Relaxed surfaces of NaCu3Ti4O12 (Im-3)

Miller indices refer to the conventional cell with roughly a = 7.3 Å. A slab's termination, or an adsorbate's site, needn't be the most stable one. Unless it was free, the lattice is the bulk crystal's, which may come from another functional.

A (100) slab (18 Cu, 6 Na, 72 O and 24 Ti atoms), relaxed in r2SCAN with the first 40 atoms held:
120
Lattice="10.4357 0 0 0.1917 10.4352 0 0 0 24.4561" pbc="T T F"
O 4.324 0.91 11.086
O 1.639 1.61 11.064
O 3.675 3.608 11.064
O 0.989 4.308 11.086
O 9.638 6.127 11.086
O 6.953 6.828 11.064
O 8.989 8.825 11.064
O 6.303 9.525 11.086
Ti 2.609 0 11.564
Ti 7.827 0 11.564
Ti 0.048 2.609 11.564
Ti 5.266 2.609 11.564
Ti 2.705 5.218 11.564
Ti 7.923 5.218 11.564
Ti 0.144 7.826 11.564
Ti 5.362 7.826 11.564
O 9.542 0.91 12.043
O 6.207 4.308 12.043
O 4.42 6.127 12.043
O 1.085 9.525 12.043
O 6.857 1.61 12.065
O 8.893 3.608 12.065
O 1.735 6.828 12.065
O 3.771 8.825 12.065
Cu 0 0 13.392
Na 5.218 0 13.392
O 2.72 0.673 13.392
O 4.589 2.51 13.392
Cu 2.657 2.609 13.392
Cu 7.875 2.609 13.392
O 0.724 2.707 13.392
O 2.594 4.544 13.392
Na 0.096 5.218 13.392
Cu 5.314 5.218 13.392
O 8.034 5.891 13.392
O 9.903 7.728 13.392
Cu 2.753 7.826 13.392
Cu 7.971 7.826 13.392
O 6.038 7.925 13.392
O 7.907 9.762 13.392
O 6.619 1.376 7.283
O 9.137 3.848 7.299
O 1.497 6.593 7.283
O 4.014 9.065 7.299
O 9.392 1.077 7.504
O 6.371 4.154 7.504
O 4.27 6.294 7.504
O 1.249 9.372 7.504
Ti 7.844 0.157 7.971
Ti 5.423 2.622 7.971
Ti 10.336 2.6 7.978
Ti 7.911 5.07 7.978
Ti 2.722 5.375 7.971
Ti 0.301 7.84 7.971
Ti 5.214 7.818 7.979
Ti 2.789 10.288 7.978
O 1.631 1.601 8.116
O 3.695 3.628 8.106
O 6.944 6.819 8.116
O 9.008 8.845 8.106
O 4.228 1.016 8.511
O 1.093 4.209 8.511
O 9.542 6.233 8.511
O 6.407 9.427 8.511
Cu 2.666 2.618 9.493
Cu 7.98 7.836 9.494
Cu 5.22 0.002 9.719
O 7.936 0.698 9.724
O 9.792 2.516 9.741
O 5.965 2.705 9.725
O 7.817 4.528 9.74
Cu 0.098 5.22 9.719
Na 5.31 5.214 9.703
O 2.814 5.915 9.724
O 4.67 7.733 9.741
O 0.843 7.923 9.725
O 2.695 9.745 9.74
Na 10.624 10.431 9.703
Cu 7.876 2.61 9.774
Cu 2.754 7.828 9.774
O 9.506 0.955 14.702
O 6.824 1.571 14.697
O 8.923 3.636 14.687
O 6.252 4.266 14.699
O 4.383 6.173 14.703
O 1.701 6.788 14.697
O 3.801 8.854 14.687
O 1.13 9.483 14.699
Ti 10.411 2.491 15.175
Ti 7.805 5.141 15.171
Ti 5.289 7.708 15.175
Ti 2.683 10.358 15.171
Ti 7.82 0.096 15.413
Ti 5.369 2.591 15.405
Ti 2.698 5.314 15.414
Ti 0.247 7.808 15.405
O 4.139 1.122 15.827
O 9.453 6.34 15.827
O 1.372 1.345 15.926
O 3.94 3.866 15.933
O 1.213 4.101 15.862
O 6.686 6.562 15.926
O 9.254 9.084 15.932
O 6.526 9.319 15.861
Cu 2.662 2.603 16.176
Cu 7.976 7.82 16.175
Cu 9.968 4.671 16.769
Cu 4.846 9.888 16.769
O 8.036 0.897 17.024
O 6.164 2.794 17.024
O 2.914 6.115 17.025
O 1.042 8.012 17.023
Cu 7.972 2.706 17.11
O 9.803 2.764 17.068
O 8.057 4.537 17.07
Cu 2.85 7.924 17.11
O 4.681 7.982 17.068
O 2.935 9.755 17.07
Na 5.312 5.196 17.298
Na 0.19 10.413 17.298

A (100) slab (18 Cu, 6 Na, 72 O and 24 Ti atoms), relaxed in r2SCAN with the first 64 atoms held:
120
Lattice="10.4357 0 0 0.1917 10.4352 0 0 0 24.4561" pbc="T T F"
O 6.619 1.376 6.033
O 9.137 3.848 6.049
O 1.497 6.593 6.033
O 4.014 9.065 6.049
O 9.392 1.077 6.254
O 6.371 4.154 6.254
O 4.27 6.294 6.254
O 1.249 9.372 6.254
Ti 7.844 0.157 6.721
Ti 5.423 2.622 6.721
Ti 10.336 2.6 6.728
Ti 7.911 5.07 6.728
Ti 2.722 5.375 6.721
Ti 0.301 7.84 6.721
Ti 5.214 7.818 6.729
Ti 2.789 10.288 6.728
O 1.631 1.601 6.866
O 3.695 3.628 6.856
O 6.944 6.819 6.866
O 9.008 8.845 6.856
O 4.228 1.016 7.261
O 1.093 4.209 7.261
O 9.542 6.233 7.261
O 6.407 9.427 7.261
Cu 2.666 2.618 8.243
Cu 7.98 7.836 8.244
Cu 5.22 0.002 8.469
O 7.936 0.698 8.474
O 9.792 2.516 8.491
Cu 7.876 2.61 8.524
O 5.965 2.705 8.475
O 7.817 4.528 8.49
Cu 0.098 5.22 8.469
Na 5.31 5.214 8.453
O 2.814 5.915 8.474
O 4.67 7.733 8.491
Cu 2.754 7.828 8.524
O 0.843 7.923 8.475
O 2.695 9.745 8.49
Na 10.624 10.431 8.453
O 4.324 0.91 9.836
O 1.639 1.61 9.814
O 3.675 3.608 9.814
O 0.989 4.308 9.836
O 9.638 6.127 9.836
O 6.953 6.828 9.814
O 8.989 8.825 9.814
O 6.303 9.525 9.836
Ti 2.609 0 10.314
Ti 7.827 0 10.314
Ti 0.048 2.609 10.314
Ti 5.266 2.609 10.314
Ti 2.705 5.218 10.314
Ti 7.923 5.218 10.314
Ti 0.144 7.826 10.314
Ti 5.362 7.826 10.314
O 9.542 0.91 10.793
O 6.857 1.61 10.815
O 8.893 3.608 10.815
O 6.207 4.308 10.793
O 4.42 6.127 10.793
O 1.735 6.828 10.815
O 3.771 8.825 10.815
O 1.085 9.525 10.793
Na 5.275 0.057 12.096
O 2.724 0.7 12.149
O 4.626 2.551 12.112
Cu 7.859 2.589 12.121
Cu 2.708 2.66 12.077
O 2.635 4.578 12.113
Cu 5.272 5.177 12.108
Na 0.154 5.275 12.097
O 8.038 5.917 12.149
Cu 2.737 7.806 12.121
O 9.939 7.768 12.112
Cu 8.022 7.878 12.077
O 7.949 9.796 12.113
Cu 10.586 10.394 12.108
O 0.748 2.717 12.152
O 6.062 7.934 12.152
O 9.516 0.945 13.416
O 6.818 1.564 13.439
O 8.903 3.617 13.427
O 6.242 4.276 13.414
O 4.394 6.163 13.416
O 1.696 6.782 13.439
O 3.782 8.836 13.427
O 1.12 9.493 13.414
Ti 10.422 2.498 13.895
Ti 7.812 5.151 13.889
Ti 5.3 7.716 13.896
Ti 2.69 10.369 13.89
Ti 5.378 2.603 14.149
Ti 0.256 7.821 14.15
Ti 7.833 0.106 14.158
Ti 2.711 5.324 14.158
O 4.147 1.134 14.551
O 1.224 4.109 14.587
O 9.461 6.351 14.55
O 6.538 9.327 14.587
O 1.37 1.344 14.659
O 3.944 3.869 14.673
O 6.684 6.561 14.659
O 9.257 9.087 14.673
Cu 2.663 2.604 14.899
Cu 7.977 7.821 14.899
Cu 9.982 4.686 15.492
Cu 4.86 9.903 15.492
O 8.063 0.918 15.756
Cu 7.996 2.73 15.844
O 6.185 2.819 15.754
O 9.824 2.786 15.806
O 8.077 4.558 15.807
O 2.94 6.135 15.757
Cu 2.873 7.947 15.844
O 1.062 8.036 15.755
O 4.702 8.003 15.806
O 2.954 9.776 15.807
Na 5.328 5.206 16.039
Na 0.203 10.426 16.039

A (100) slab with O added as an adsorbate (18 Cu, 6 Na, 73 O and 24 Ti atoms, net moment 0.9 μB), relaxed in r2SCAN with the first 56 atoms held:
121
Lattice="10.4357 0 0 0.1917 10.4352 0 0 0 24.4561" pbc="T T F"
Na 5.312 5.196 5.908
Na 0.19 10.413 5.908
Cu 7.972 2.706 6.096
O 9.803 2.764 6.138
O 8.057 4.537 6.136
Cu 2.85 7.924 6.096
O 4.681 7.982 6.138
O 2.935 9.755 6.136
O 8.036 0.897 6.182
O 6.164 2.794 6.183
O 2.914 6.115 6.181
O 1.042 8.012 6.183
Cu 9.968 4.671 6.437
Cu 4.846 9.888 6.437
Cu 2.662 2.603 7.031
Cu 7.976 7.82 7.031
O 1.372 1.345 7.28
O 3.94 3.866 7.273
O 1.213 4.101 7.344
O 6.686 6.562 7.28
O 9.254 9.084 7.274
O 6.526 9.319 7.345
O 4.139 1.122 7.379
O 9.453 6.34 7.379
Ti 7.82 0.096 7.794
Ti 5.369 2.591 7.801
Ti 2.698 5.314 7.793
Ti 0.247 7.808 7.801
Ti 10.411 2.491 8.031
Ti 7.805 5.141 8.035
Ti 5.289 7.708 8.031
Ti 2.683 10.358 8.035
O 9.506 0.955 8.504
O 6.824 1.571 8.51
O 8.923 3.636 8.519
O 6.252 4.266 8.507
O 4.383 6.173 8.503
O 1.701 6.788 8.509
O 3.801 8.854 8.519
O 1.13 9.483 8.507
Cu 0 0 9.814
Na 5.218 0 9.814
O 2.72 0.673 9.814
O 4.589 2.51 9.814
Cu 2.657 2.609 9.814
Cu 7.875 2.609 9.814
O 0.724 2.707 9.814
O 2.594 4.544 9.814
Na 0.096 5.218 9.814
Cu 5.314 5.218 9.814
O 8.034 5.891 9.814
O 9.903 7.728 9.814
Cu 2.753 7.826 9.814
Cu 7.971 7.826 9.814
O 6.038 7.925 9.814
O 7.907 9.762 9.814
O 9.546 0.92 11.199
O 6.868 1.611 11.167
O 8.889 3.599 11.15
O 6.216 4.306 11.186
O 4.427 6.14 11.197
O 1.751 6.823 11.153
O 3.761 8.821 11.166
O 1.091 9.52 11.186
Ti 2.715 5.179 11.548
Ti 0.124 2.552 11.648
Ti 5.18 2.625 11.563
Ti 7.942 5.188 11.606
Ti 10.519 7.829 11.552
Ti 2.811 10.423 11.615
Ti 7.989 10.39 11.571
Ti 5.442 7.814 11.682
O 4.28 0.934 11.993
O 0.992 4.298 12.038
O 9.652 6.097 12.054
O 6.284 9.537 12.095
O 6.978 6.838 12.25
O 8.98 8.789 12.245
O 1.64 1.623 12.308
O 3.662 3.594 12.301
Cu 5.141 0.091 13.425
Cu 7.863 2.559 13.385
O 7.826 4.495 13.443
Cu 0.129 5.192 13.404
Na 5.312 5.209 13.446
Cu 2.775 7.814 13.389
O 0.857 7.898 13.443
Na 10.582 10.383 13.442
O 7.948 0.643 13.501
O 9.779 2.508 13.467
O 5.953 2.683 13.451
O 2.823 5.907 13.475
O 4.701 7.717 13.494
O 2.696 9.74 13.453
Cu 8.041 7.768 13.722
Cu 2.67 2.61 13.874
O 4.115 1.12 14.631
O 1.151 4.143 14.597
O 9.559 6.204 14.614
O 6.437 9.379 14.6
O 6.964 6.767 15.052
O 9.052 8.817 15.054
O 1.604 1.61 15.187
Ti 5.454 2.646 15.201
Ti 10.312 2.608 15.222
O 3.689 3.652 15.181
Ti 7.917 5.061 15.182
Ti 2.71 5.39 15.209
Ti 0.302 7.812 15.167
Ti 2.738 10.252 15.219
Ti 7.918 0.155 15.288
Ti 5.205 7.742 15.308
O 6.388 4.167 15.691
O 1.221 9.35 15.691
O 9.401 1.068 15.764
O 6.615 1.405 15.844
O 4.275 6.281 15.775
O 3.97 9.064 15.838
O 9.19 3.87 15.913
O 1.472 6.538 15.912
O 6.527 9.286 15.991

A (100) slab with O added as an adsorbate (18 Cu, 6 Na, 73 O and 24 Ti atoms, net moment 0.1 μB), relaxed in r2SCAN with the first 56 atoms held:
121
Lattice="10.4357 0 0 0.1917 10.4352 0 0 0 24.4561" pbc="T T F"
Na 5.312 5.196 5.908
Na 0.19 10.413 5.908
Cu 7.972 2.706 6.096
O 9.803 2.764 6.138
O 8.057 4.537 6.136
Cu 2.85 7.924 6.096
O 4.681 7.982 6.138
O 2.935 9.755 6.136
O 8.036 0.897 6.182
O 6.164 2.794 6.183
O 2.914 6.115 6.181
O 1.042 8.012 6.183
Cu 9.968 4.671 6.437
Cu 4.846 9.888 6.437
Cu 2.662 2.603 7.031
Cu 7.976 7.82 7.031
O 1.372 1.345 7.28
O 3.94 3.866 7.273
O 1.213 4.101 7.344
O 6.686 6.562 7.28
O 9.254 9.084 7.274
O 6.526 9.319 7.345
O 4.139 1.122 7.379
O 9.453 6.34 7.379
Ti 7.82 0.096 7.794
Ti 5.369 2.591 7.801
Ti 2.698 5.314 7.793
Ti 0.247 7.808 7.801
Ti 10.411 2.491 8.031
Ti 7.805 5.141 8.035
Ti 5.289 7.708 8.031
Ti 2.683 10.358 8.035
O 9.506 0.955 8.504
O 6.824 1.571 8.51
O 8.923 3.636 8.519
O 6.252 4.266 8.507
O 4.383 6.173 8.503
O 1.701 6.788 8.509
O 3.801 8.854 8.519
O 1.13 9.483 8.507
Cu 0 0 9.814
Na 5.218 0 9.814
O 2.72 0.673 9.814
O 4.589 2.51 9.814
Cu 2.657 2.609 9.814
Cu 7.875 2.609 9.814
O 0.724 2.707 9.814
O 2.594 4.544 9.814
Na 0.096 5.218 9.814
Cu 5.314 5.218 9.814
O 8.034 5.891 9.814
O 9.903 7.728 9.814
Cu 2.753 7.826 9.814
Cu 7.971 7.826 9.814
O 6.038 7.925 9.814
O 7.907 9.762 9.814
O 1.743 6.831 11.15
O 9.54 0.936 11.203
O 6.864 1.624 11.158
O 8.885 3.608 11.16
O 6.229 4.304 11.223
O 4.417 6.15 11.225
O 3.754 8.829 11.161
O 1.101 9.521 11.207
Ti 10.525 7.822 11.548
Ti 8.007 10.394 11.54
Ti 0.123 2.56 11.642
Ti 5.203 2.631 11.558
Ti 2.717 5.182 11.552
Ti 7.925 5.193 11.608
Ti 2.803 10.418 11.611
Ti 5.4 7.781 11.698
O 4.321 0.906 12.039
O 0.976 4.311 12.047
O 9.639 6.118 12.061
O 6.292 9.537 12.054
O 8.986 8.823 12.233
O 1.656 1.636 12.294
O 3.658 3.593 12.286
O 6.968 6.838 12.316
Cu 5.202 0.018 13.401
Cu 7.867 2.569 13.364
Cu 0.106 5.204 13.414
Cu 2.751 7.818 13.387
Na 10.561 10.361 13.424
O 7.91 0.663 13.465
O 9.789 2.479 13.459
O 5.959 2.696 13.465
O 7.875 4.485 13.479
Na 5.297 5.236 13.54
O 2.791 5.908 13.459
O 4.667 7.78 13.482
O 0.829 7.893 13.462
O 2.684 9.745 13.468
Cu 8.003 7.863 13.712
Cu 2.681 2.628 13.803
O 4.183 1.057 14.599
O 1.112 4.157 14.602
O 9.503 6.213 14.644
O 6.369 9.434 14.623
O 3.706 3.644 15.145
O 6.969 6.794 15.081
O 8.992 8.833 15.079
Ti 7.804 0.134 15.193
O 1.639 1.612 15.176
Ti 10.342 2.51 15.207
Ti 5.441 2.629 15.202
Ti 8.025 4.924 15.243
Ti 2.701 5.392 15.202
Ti 0.285 7.817 15.187
Ti 2.717 10.298 15.214
Ti 5.108 7.93 15.373
O 9.374 1.048 15.689
O 6.416 4.144 15.701
O 4.188 6.349 15.697
O 1.222 9.362 15.681
O 6.575 1.341 15.901
O 1.422 6.547 15.904
O 9.223 3.805 15.974
O 3.98 9.188 16.016
O 6.707 7.406 16.336

A (100) slab with O added as an adsorbate (18 Cu, 6 Na, 73 O and 24 Ti atoms, net moment 1.3 μB), relaxed in r2SCAN with the first 64 atoms held:
121
Lattice="10.4357 0 0 0.1917 10.4352 0 0 0 24.4561" pbc="T T F"
O 6.619 1.376 6.033
O 9.137 3.848 6.049
O 1.497 6.593 6.033
O 4.014 9.065 6.049
O 9.392 1.077 6.254
O 6.371 4.154 6.254
O 4.27 6.294 6.254
O 1.249 9.372 6.254
Ti 7.844 0.157 6.721
Ti 5.423 2.622 6.721
Ti 10.336 2.6 6.728
Ti 7.911 5.07 6.728
Ti 2.722 5.375 6.721
Ti 0.301 7.84 6.721
Ti 5.214 7.818 6.729
Ti 2.789 10.288 6.728
O 1.631 1.601 6.866
O 3.695 3.628 6.856
O 6.944 6.819 6.866
O 9.008 8.845 6.856
O 4.228 1.016 7.261
O 1.093 4.209 7.261
O 9.542 6.233 7.261
O 6.407 9.427 7.261
Cu 2.666 2.618 8.243
Cu 7.98 7.836 8.244
Cu 5.22 0.002 8.469
O 7.936 0.698 8.474
O 9.792 2.516 8.491
Cu 7.876 2.61 8.524
O 5.965 2.705 8.475
O 7.817 4.528 8.49
Cu 0.098 5.22 8.469
Na 5.31 5.214 8.453
O 2.814 5.915 8.474
O 4.67 7.733 8.491
Cu 2.754 7.828 8.524
O 0.843 7.923 8.475
O 2.695 9.745 8.49
Na 10.624 10.431 8.453
O 4.324 0.91 9.836
O 1.639 1.61 9.814
O 3.675 3.608 9.814
O 0.989 4.308 9.836
O 9.638 6.127 9.836
O 6.953 6.828 9.814
O 8.989 8.825 9.814
O 6.303 9.525 9.836
Ti 2.609 0 10.314
Ti 7.827 0 10.314
Ti 0.048 2.609 10.314
Ti 5.266 2.609 10.314
Ti 2.705 5.218 10.314
Ti 7.923 5.218 10.314
Ti 0.144 7.826 10.314
Ti 5.362 7.826 10.314
O 9.542 0.91 10.793
O 6.857 1.61 10.815
O 8.893 3.608 10.815
O 6.207 4.308 10.793
O 4.42 6.127 10.793
O 1.735 6.828 10.815
O 3.771 8.825 10.815
O 1.085 9.525 10.793
Na 0.121 5.229 12.021
Cu 2.779 7.842 12.043
Na 5.303 0.058 12.118
O 4.604 2.524 12.113
Cu 2.685 2.65 12.076
Cu 7.869 2.586 12.116
O 2.596 4.568 12.12
Cu 5.198 5.104 12.142
O 9.941 7.693 12.129
Cu 8.019 7.876 12.083
O 7.969 9.792 12.121
Cu 10.555 10.371 12.143
O 2.684 0.682 12.163
O 0.722 2.738 12.177
O 8.015 5.915 12.174
O 6.045 7.923 12.159
O 1.896 6.957 13.298
O 3.73 8.782 13.335
O 6.84 1.55 13.445
O 8.884 3.641 13.44
O 9.549 0.978 13.504
O 6.213 4.229 13.51
O 4.305 6.091 13.506
O 1.053 9.401 13.487
Ti 5.204 7.59 13.846
Ti 7.73 5.132 13.859
Ti 2.573 10.275 13.857
Ti 10.422 2.56 13.954
Ti 7.903 0.147 14.199
Ti 5.423 2.558 14.204
Ti 2.532 5.268 14.203
Ti 0.251 7.61 14.169
O 0.581 5.613 14.32
O 4.153 1.079 14.602
O 6.551 9.347 14.64
O 1.395 1.246 14.716
O 1.56 3.621 14.704
O 3.939 3.749 14.697
O 6.598 6.587 14.686
O 9.198 9.034 14.677
O 9.031 6.605 14.802
Cu 2.79 2.384 14.859
Cu 7.801 7.925 14.898
Cu 9.727 4.965 15.54
Cu 4.82 9.815 15.465
O 8.174 0.939 15.796
O 6.184 2.7 15.825
O 9.821 3.024 15.796
O 2.901 6.036 15.803
Cu 2.824 7.854 15.831
O 4.646 7.937 15.757
O 1.008 7.956 15.783
O 2.923 9.678 15.756
Cu 8.002 2.748 15.885
O 7.915 4.556 15.857
Na 5.23 5.192 16.05
Na 0.248 10.242 16.048

A (100) slab (18 Cu, 6 Na, 72 O and 24 Ti atoms, net moment 0.1 μB), relaxed in r2SCAN with the first 56 atoms held:
120
Lattice="10.4357 0 0 0.1917 10.4352 0 0 0 24.4561" pbc="T T F"
Na 5.312 5.196 5.908
Na 0.19 10.413 5.908
Cu 7.972 2.706 6.096
O 9.803 2.764 6.138
O 8.057 4.537 6.136
Cu 2.85 7.924 6.096
O 4.681 7.982 6.138
O 2.935 9.755 6.136
O 8.036 0.897 6.182
O 6.164 2.794 6.183
O 2.914 6.115 6.181
O 1.042 8.012 6.183
Cu 9.968 4.671 6.437
Cu 4.846 9.888 6.437
Cu 2.662 2.603 7.031
Cu 7.976 7.82 7.031
O 1.372 1.345 7.28
O 3.94 3.866 7.273
O 1.213 4.101 7.344
O 6.686 6.562 7.28
O 9.254 9.084 7.274
O 6.526 9.319 7.345
O 4.139 1.122 7.379
O 9.453 6.34 7.379
Ti 7.82 0.096 7.794
Ti 5.369 2.591 7.801
Ti 2.698 5.314 7.793
Ti 0.247 7.808 7.801
Ti 10.411 2.491 8.031
Ti 7.805 5.141 8.035
Ti 5.289 7.708 8.031
Ti 2.683 10.358 8.035
O 9.506 0.955 8.504
O 6.824 1.571 8.51
O 8.923 3.636 8.519
O 6.252 4.266 8.507
O 4.383 6.173 8.503
O 1.701 6.788 8.509
O 3.801 8.854 8.519
O 1.13 9.483 8.507
Cu 0 0 9.814
Na 5.218 0 9.814
O 2.72 0.673 9.814
O 4.589 2.51 9.814
Cu 2.657 2.609 9.814
Cu 7.875 2.609 9.814
O 0.724 2.707 9.814
O 2.594 4.544 9.814
Na 0.096 5.218 9.814
Cu 5.314 5.218 9.814
O 8.034 5.891 9.814
O 9.903 7.728 9.814
Cu 2.753 7.826 9.814
Cu 7.971 7.826 9.814
O 6.038 7.925 9.814
O 7.907 9.762 9.814
O 9.539 0.932 11.206
O 6.861 1.619 11.16
O 8.879 3.609 11.159
O 6.223 4.3 11.222
O 4.413 6.155 11.22
O 1.738 6.837 11.16
O 3.755 8.829 11.158
O 1.095 9.522 11.209
Ti 0.119 2.565 11.646
Ti 5.212 2.621 11.554
Ti 2.714 5.17 11.553
Ti 7.923 5.194 11.612
Ti 5.429 7.775 11.645
Ti 10.521 7.831 11.555
Ti 2.809 10.415 11.613
Ti 8.02 10.383 11.554
O 0.976 4.316 12.049
O 6.288 9.534 12.049
O 4.322 0.899 12.052
O 9.637 6.117 12.052
O 1.647 1.633 12.292
O 3.654 3.593 12.283
O 6.96 6.849 12.293
O 8.966 8.81 12.282
Cu 5.219 0.006 13.411
Cu 7.861 2.599 13.378
Cu 0.097 5.222 13.411
Cu 2.739 7.817 13.381
O 7.924 0.69 13.465
O 9.782 2.525 13.461
O 5.952 2.693 13.469
O 7.82 4.524 13.468
Na 5.29 5.187 13.465
O 2.8 5.907 13.468
O 4.659 7.745 13.464
O 0.831 7.913 13.467
O 2.694 9.742 13.466
Na 10.605 10.406 13.459
Cu 2.665 2.616 13.813
Cu 7.977 7.832 13.812
O 4.188 1.047 14.61
O 1.12 4.173 14.61
O 9.503 6.264 14.611
O 6.433 9.392 14.609
O 3.694 3.63 15.149
O 9.008 8.848 15.148
Ti 7.836 0.166 15.199
O 1.623 1.598 15.153
Ti 5.43 2.615 15.203
Ti 10.315 2.593 15.216
Ti 7.9 5.056 15.22
Ti 2.713 5.384 15.201
O 6.938 6.819 15.157
Ti 0.307 7.834 15.201
Ti 5.195 7.814 15.218
Ti 2.776 10.272 15.219
O 9.369 1.095 15.706
O 6.385 4.133 15.709
O 4.246 6.315 15.706
O 1.262 9.351 15.709
O 6.566 1.323 15.905
O 9.185 3.898 15.904
O 1.441 6.543 15.905
O 4.062 9.119 15.906

A (100) slab with O2H added as an adsorbate (18 Cu, 1 H, 6 Na, 74 O and 24 Ti atoms, net moment 1.7 μB), relaxed in r2SCAN with the first 64 atoms held:
123
Lattice="10.4357 0 0 0.1917 10.4352 0 0 0 24.4561" pbc="T T F"
O 6.619 1.376 6.033
O 9.137 3.848 6.049
O 1.497 6.593 6.033
O 4.014 9.065 6.049
O 9.392 1.077 6.254
O 6.371 4.154 6.254
O 4.27 6.294 6.254
O 1.249 9.372 6.254
Ti 7.844 0.157 6.721
Ti 5.423 2.622 6.721
Ti 10.336 2.6 6.728
Ti 7.911 5.07 6.728
Ti 2.722 5.375 6.721
Ti 0.301 7.84 6.721
Ti 5.214 7.818 6.729
Ti 2.789 10.288 6.728
O 1.631 1.601 6.866
O 3.695 3.628 6.856
O 6.944 6.819 6.866
O 9.008 8.845 6.856
O 4.228 1.016 7.261
O 1.093 4.209 7.261
O 9.542 6.233 7.261
O 6.407 9.427 7.261
Cu 2.666 2.618 8.243
Cu 7.98 7.836 8.244
Cu 5.22 0.002 8.469
O 7.936 0.698 8.474
O 9.792 2.516 8.491
Cu 7.876 2.61 8.524
O 5.965 2.705 8.475
O 7.817 4.528 8.49
Cu 0.098 5.22 8.469
Na 5.31 5.214 8.453
O 2.814 5.915 8.474
O 4.67 7.733 8.491
Cu 2.754 7.828 8.524
O 0.843 7.923 8.475
O 2.695 9.745 8.49
Na 10.624 10.431 8.453
O 4.324 0.91 9.836
O 1.639 1.61 9.814
O 3.675 3.608 9.814
O 0.989 4.308 9.836
O 9.638 6.127 9.836
O 6.953 6.828 9.814
O 8.989 8.825 9.814
O 6.303 9.525 9.836
Ti 2.609 0 10.314
Ti 7.827 0 10.314
Ti 0.048 2.609 10.314
Ti 5.266 2.609 10.314
Ti 2.705 5.218 10.314
Ti 7.923 5.218 10.314
Ti 0.144 7.826 10.314
Ti 5.362 7.826 10.314
O 9.542 0.91 10.793
O 6.857 1.61 10.815
O 8.893 3.608 10.815
O 6.207 4.308 10.793
O 4.42 6.127 10.793
O 1.735 6.828 10.815
O 3.771 8.825 10.815
O 1.085 9.525 10.793
Na 5.283 0.047 12.1
O 4.622 2.543 12.119
Cu 7.87 2.586 12.119
Cu 2.703 2.662 12.104
O 2.622 4.581 12.124
Cu 5.254 5.155 12.103
Na 0.142 5.292 12.112
O 8.036 5.924 12.139
Cu 2.722 7.816 12.128
O 9.95 7.78 12.119
O 6.069 7.923 12.141
Cu 8.037 7.885 12.064
O 7.957 9.804 12.125
O 2.737 0.699 12.157
O 0.747 2.721 12.152
Cu 10.606 10.411 12.151
O 6.829 1.577 13.428
O 8.892 3.633 13.413
O 6.173 4.262 13.44
O 4.38 6.083 13.445
O 1.696 6.793 13.444
O 3.786 8.807 13.441
O 9.565 0.978 13.522
O 1.169 9.537 13.507
Ti 7.767 5.096 13.831
Ti 5.25 7.653 13.833
Ti 2.582 0.036 13.905
Ti 0.092 2.577 13.933
Ti 7.872 0.176 14.116
Ti 5.257 2.526 14.134
Ti 2.614 5.22 14.139
Ti 0.335 7.891 14.18
O 4.358 0.875 14.452
O 0.973 4.322 14.485
O 1.57 1.522 14.628
O 3.693 3.624 14.631
O 9.342 6.479 14.637
O 6.716 6.581 14.617
O 6.663 9.202 14.609
O 9.257 9.085 14.723
Cu 7.989 7.829 14.822
Cu 9.841 4.747 15.502
Cu 4.991 9.748 15.487
O 6.093 2.82 15.722
O 2.948 6.055 15.728
O 7.976 0.928 15.765
Cu 2.7 2.562 15.815
Cu 7.912 2.739 15.824
O 9.756 2.812 15.796
O 7.973 4.567 15.79
O 4.753 7.877 15.8
O 1.119 7.997 15.79
Cu 2.926 7.869 15.854
O 3.086 9.721 15.856
Na 5.306 5.195 15.963
Na 10.234 0.276 16.161
H 2.291 0.081 16.931
O 2.182 1.957 17.435
O 1.716 0.664 17.575
